Relaxed structures: Pnma FeB(210) on Fm-3m Al(100)

1 cell of FeB(210) on 4 of Al(100), with [001] along [001]; the film is strained by −0.6% and −2.2% in the plane and +1.5% along its normal. The learned potential PET-MAD placed the film on the substrate, for up to three pairs of terminations. DFT then relaxed up to 6 Å on each side of the interface, with the rest of the substrate held and the rest of the film rigid, and the same atoms of each slab alone.

The interface (24 Al, 24 B and 24 Fe atoms), relaxed in r2SCAN+rVV10:
72
Lattice="2.8127 2.8127 0 -5.6254 5.6254 0 0 0 35.84" pbc="T T F"
Al 1.404 1.403 6.596
Al -1.409 4.216 6.596
Al 1.404 4.216 6.596
Al -1.409 7.028 6.596
Al -0.003 2.811 8.626
Al 2.81 2.811 8.626
Al -2.815 5.624 8.626
Al -0.002 5.624 8.626
Al 1.406 1.406 10.64
Al -4.219 4.219 10.64
Al -1.407 4.219 10.64
Al 1.406 4.219 10.64
Al 0.026 2.776 12.677
Al -5.585 5.603 12.702
Al -2.777 5.599 12.677
Al 0.022 5.584 12.702
Al -1.358 4.128 14.676
Al 1.456 4.143 14.698
Al -4.144 4.168 14.698
Al -4.129 6.983 14.676
Al 0.087 2.678 16.547
Al -2.678 5.538 16.546
Al 0.034 5.442 16.837
Al -5.442 5.591 16.836
B -0.058 3.654 18.448
B -3.653 5.684 18.448
Fe 1.412 2.126 18.654
Fe -2.125 4.214 18.653
Fe -1.1 1.862 18.93
Fe -1.861 6.726 18.929
B -0.333 5.241 19.081
B -5.24 5.96 19.081
B 0.494 1.542 20.418
B -1.541 5.133 20.418
Fe -0.051 3.616 20.576
Fe -3.615 5.677 20.576
Fe 2.304 2.59 21.015
Fe -2.589 3.322 21.015
B -1.09 1.83 21.126
B -1.829 6.716 21.126
B -0.97 3.039 22.43
B -3.038 6.596 22.43
Fe 0.531 1.542 22.565
Fe -1.54 5.096 22.565
Fe 0.818 4.072 23.007
Fe -4.07 4.809 23.007
B 2.305 2.559 23.15
B -2.558 3.321 23.15
B 1.102 2.474 24.453
B -2.473 4.525 24.453
Fe -0.961 3.038 24.596
Fe -3.037 6.588 24.596
Fe 0.061 0.678 25.033
Fe -0.677 5.566 25.033
B 0.811 4.054 25.177
B -4.053 4.816 25.177
B -0.393 3.969 26.479
B -3.968 6.019 26.479
Fe 1.094 2.457 26.622
Fe -2.455 4.532 26.622
Fe -1.434 2.172 27.06
Fe -2.171 7.06 27.06
B 0.078 0.685 27.203
B -0.684 5.548 27.203
B 0.163 1.888 28.506
B -1.887 5.463 28.506
Fe -0.4 3.951 28.649
Fe -3.95 6.027 28.649
Fe 1.96 2.929 29.086
Fe -2.928 3.666 29.086
B -1.416 2.179 29.23
B -2.178 7.043 29.23

The strained slab of Pnma FeB(210) alone (24 B and 24 Fe atoms), relaxed in r2SCAN+rVV10:
48
Lattice="2.8127 2.8127 0 -5.6254 5.6254 0 0 0 24" pbc="T T F"
B -0.038 3.503 6.644
B -3.501 5.665 6.644
Fe 1.475 2.094 6.914
Fe -2.092 4.152 6.915
B -0.29 5.151 7.098
B -5.149 5.918 7.098
Fe -1.086 1.778 7.22
Fe -1.777 6.714 7.22
B 0.527 1.469 8.592
B -1.467 5.101 8.592
Fe -0.011 3.567 8.802
Fe -3.565 5.639 8.802
Fe 2.343 2.533 9.175
Fe -2.531 3.285 9.175
B -1.041 1.777 9.355
B -1.775 6.668 9.355
B -0.929 3.004 10.641
B -3.002 6.556 10.641
Fe 0.573 1.512 10.755
Fe -1.51 5.055 10.756
Fe 0.854 4.036 11.205
Fe -4.034 4.773 11.205
B 2.341 2.524 11.349
B -2.522 3.286 11.349
B 1.138 2.439 12.651
B -2.437 4.489 12.651
Fe -0.925 3.002 12.795
Fe -3 6.552 12.795
Fe 0.097 0.642 13.232
Fe -0.64 5.53 13.232
B 0.847 4.018 13.375
B -4.016 4.78 13.375
B -0.356 3.933 14.678
B -3.931 5.984 14.678
Fe 1.131 2.421 14.821
Fe -2.419 4.497 14.821
Fe -1.398 2.136 15.258
Fe -2.135 7.025 15.258
B 0.115 0.649 15.402
B -0.647 5.513 15.402
B 0.2 1.853 16.704
B -1.851 5.427 16.704
Fe -0.364 3.915 16.848
Fe -3.914 5.991 16.848
Fe 1.996 2.894 17.285
Fe -2.892 3.631 17.285
B -1.38 2.144 17.428
B -2.142 7.007 17.428
